KRbMg4As2S2 (C222)

KRbMg4As2S2 was derived from RbCd2AsSe (I-4m2; itself a randomly generated crystal) by replacing Se by S, then replacing Cd by Mg, then replacing 50% of the Rb by K in an ordered pattern.

Method
VASP relaxed the cell in PBE, with PBE PAW potentials (Mg, S, K_sv, As, Rb_sv), a 450 eV cutoff, Gaussian smearing of 0.02 eV. That geometry also served for the hybrid HSE06 (VASP) and mBJ (VASP). A copy was also relaxed with the machine-learned potential PET-MAD-S 1.6.

Computing times, on virtual CPUs of a shared server
Method | k-points | One run
PBE (VASP) | 4×4×4 | 85 s on 1 CPU
mBJ (VASP) | 4×4×4 | 5.7 min on 1 CPU
HSE06 (VASP) | 2×2×2 | 2.2 min on 1 CPU
PET-MAD-S 1.6 | n/a | under 1 s on 1 CPU
One run is the wall time to compute the 10-atom cell from scratch, at fixed geometry with those k-points, plus any analysis of its bands, orbitals and charges, which differs between methods.

The formation energy's elemental references include the S8 molecule.

Structure
The crystal is orthorhombic (C222). Its primitive cell in extended XYZ format, in Å:
10
Lattice="-4.6064 4.6064 0 -4.6064 -4.6064 0 2.3032 2.3032 7.1981" pbc="T T T"
As -6.909 2.303 0
As -2.304 2.304 0
S -2.303 4.606 3.599
S -2.303 0 3.599
K -4.606 2.303 3.599
Rb 0 2.303 3.599
Mg -2.303 4.606 5.972
Mg -2.303 0 5.972
Mg -6.91 0 1.226
Mg -2.303 0 1.226

K has 4 S at 3.26 Å; Rb has 4 S at 3.26 Å; Mg has 2 As at 2.61 and 1 S at 2.37 Å.

Properties
Band gap (eV): PBE gives 0.96, HSE06 gives 1.71, mBJ gives 2.02
Formation energy (eV/atom): PBE gives −0.801, PET-MAD-S 1.6 gives −1.001
Volume per atom (Å³): PBE gives 30.55, PET-MAD-S 1.6 gives 29.86
Harmonic-mean electron mass (m_e): PBE gives 0.163, mBJ gives 0.267

In PBE the gap is nearly direct in this ordered cell; the valence edge is mainly As p and S p; the conduction edge is mainly As s and Mg s.

Stability
At 0 K, PBE finds almost no stiffness against one strain.